Relaxed structures: P63/mmc BN(0001) on F-43m AlP(110)

15 cells of BN(0001) on 4 of AlP(110), with [11-20] along [1-10]; the film is strained by +2.9% and +0.9% in the plane and +0.5% along its normal. The learned potential PET-MAD placed the film on the substrate, for up to three pairs of terminations. DFT then relaxed up to 6 Å on each side of the interface, with the rest of the substrate held and the rest of the film rigid, and the same atoms of each slab alone.

The strained slab of P63/mmc BN(0001) alone (90 B and 90 N atoms), relaxed in r2SCAN+rVV10:
180
Lattice="-7.7267 0 0 -3.8633 -10.9272 0 0 0 30.24" pbc="T T F"
N -9.009 -10.732 6.74
N -6.434 -10.731 6.74
N -3.858 -10.731 6.739
B -10.296 -10.008 6.742
B -7.722 -10.008 6.741
B -5.146 -10.008 6.741
N -10.297 -8.547 6.74
N -7.722 -8.547 6.74
N -5.145 -8.546 6.739
B -9.009 -7.822 6.74
B -6.434 -7.823 6.74
B -3.857 -7.822 6.742
N -9.011 -6.361 6.739
N -6.434 -6.361 6.739
N -3.859 -6.361 6.739
B -7.722 -5.637 6.74
B -5.146 -5.637 6.742
B -2.572 -5.636 6.74
N -7.721 -4.175 6.74
N -5.145 -4.176 6.74
N -2.57 -4.175 6.74
B -6.433 -3.452 6.741
B -3.858 -3.451 6.741
B -1.282 -3.451 6.741
N -6.433 -1.99 6.74
N -3.859 -1.989 6.739
N -1.284 -1.99 6.739
B -7.722 -1.266 6.74
B -5.146 -1.266 6.741
B -2.571 -1.266 6.741
B -9.03 -10.749 10.105
B -6.454 -10.749 10.104
B -3.879 -10.75 10.103
N -10.318 -10.025 10.104
N -7.743 -10.025 10.104
N -5.167 -10.025 10.105
B -10.316 -8.564 10.104
B -7.74 -8.564 10.104
B -5.164 -8.564 10.103
N -9.028 -7.84 10.104
N -6.452 -7.84 10.105
N -3.877 -7.839 10.104
B -9.028 -6.378 10.104
B -6.452 -6.379 10.105
B -3.877 -6.378 10.104
N -7.74 -5.655 10.104
N -5.165 -5.654 10.105
N -2.59 -5.654 10.104
B -7.741 -4.194 10.104
B -5.165 -4.193 10.105
B -2.59 -4.193 10.104
N -6.454 -3.469 10.104
N -3.879 -3.468 10.105
N -1.302 -3.469 10.104
B -6.453 -2.008 10.104
B -3.877 -2.006 10.104
B -1.301 -2.008 10.104
N -7.741 -1.284 10.105
N -5.166 -1.283 10.104
N -2.589 -1.284 10.105
N -9.027 -10.739 13.496
N -6.452 -10.739 13.496
N -3.876 -10.739 13.496
B -10.315 -10.015 13.496
B -7.74 -10.015 13.496
B -5.164 -10.015 13.496
N -10.315 -8.553 13.496
N -7.739 -8.553 13.496
N -5.164 -8.553 13.496
B -9.027 -7.83 13.496
B -6.452 -7.83 13.496
B -3.876 -7.83 13.496
N -9.027 -6.368 13.496
N -6.452 -6.368 13.496
N -3.876 -6.368 13.496
B -7.74 -5.644 13.496
B -5.164 -5.644 13.496
B -2.589 -5.644 13.496
N -7.739 -4.183 13.496
N -5.164 -4.183 13.496
N -2.588 -4.183 13.496
B -6.452 -3.459 13.496
B -3.876 -3.459 13.496
B -1.301 -3.459 13.496
N -6.452 -1.997 13.496
N -3.876 -1.997 13.496
N -1.3 -1.997 13.496
B -7.74 -1.273 13.496
B -5.164 -1.273 13.496
B -2.589 -1.273 13.496
B -9.03 -10.741 16.748
B -6.454 -10.741 16.748
B -3.879 -10.741 16.748
N -10.318 -10.017 16.748
N -7.742 -10.017 16.748
N -5.167 -10.017 16.748
B -10.318 -8.556 16.748
B -7.742 -8.556 16.748
B -5.166 -8.556 16.748
N -9.03 -7.832 16.748
N -6.455 -7.832 16.748
N -3.879 -7.832 16.748
B -9.03 -6.37 16.748
B -6.454 -6.37 16.748
B -3.879 -6.37 16.748
N -7.742 -5.646 16.748
N -5.167 -5.646 16.748
N -2.591 -5.646 16.748
B -7.742 -4.185 16.748
B -5.166 -4.185 16.748
B -2.591 -4.185 16.748
N -6.455 -3.461 16.748
N -3.879 -3.461 16.748
N -1.303 -3.461 16.748
B -6.454 -2 16.748
B -3.879 -2 16.748
B -1.303 -2 16.748
N -7.742 -1.275 16.748
N -5.167 -1.275 16.748
N -2.591 -1.275 16.748
N -9.022 -10.738 20.139
N -6.446 -10.738 20.139
N -3.871 -10.738 20.139
B -10.309 -10.014 20.14
B -7.734 -10.014 20.14
B -5.158 -10.014 20.14
N -10.31 -8.553 20.139
N -7.734 -8.553 20.139
N -5.159 -8.553 20.139
B -9.021 -7.828 20.14
B -6.446 -7.828 20.14
B -3.87 -7.828 20.14
N -9.022 -6.367 20.139
N -6.446 -6.367 20.139
N -3.871 -6.367 20.139
B -7.734 -5.643 20.14
B -5.158 -5.643 20.14
B -2.583 -5.643 20.14
N -7.734 -4.182 20.139
N -5.159 -4.182 20.139
N -2.583 -4.182 20.139
B -6.446 -3.458 20.14
B -3.87 -3.458 20.14
B -1.295 -3.458 20.14
N -6.446 -1.996 20.139
N -3.871 -1.996 20.139
N -1.295 -1.996 20.139
B -7.734 -1.272 20.14
B -5.158 -1.272 20.14
B -2.583 -1.272 20.14
B -9.018 -10.749 23.5
B -6.442 -10.749 23.5
B -3.867 -10.749 23.5
N -10.306 -10.024 23.501
N -7.73 -10.024 23.501
N -5.155 -10.024 23.501
B -10.305 -8.563 23.5
B -7.73 -8.563 23.5
B -5.154 -8.563 23.5
N -9.018 -7.839 23.501
N -6.443 -7.839 23.501
N -3.867 -7.839 23.501
B -9.018 -6.378 23.5
B -6.442 -6.378 23.5
B -3.867 -6.378 23.5
N -7.73 -5.654 23.501
N -5.155 -5.654 23.501
N -2.579 -5.654 23.501
B -7.73 -4.192 23.5
B -5.154 -4.192 23.5
B -2.579 -4.192 23.5
N -6.443 -3.468 23.501
N -3.867 -3.468 23.501
N -1.292 -3.468 23.501
B -6.442 -2.007 23.5
B -3.867 -2.007 23.5
B -1.291 -2.007 23.5
N -7.73 -1.283 23.501
N -5.155 -1.283 23.501
N -2.579 -1.283 23.501
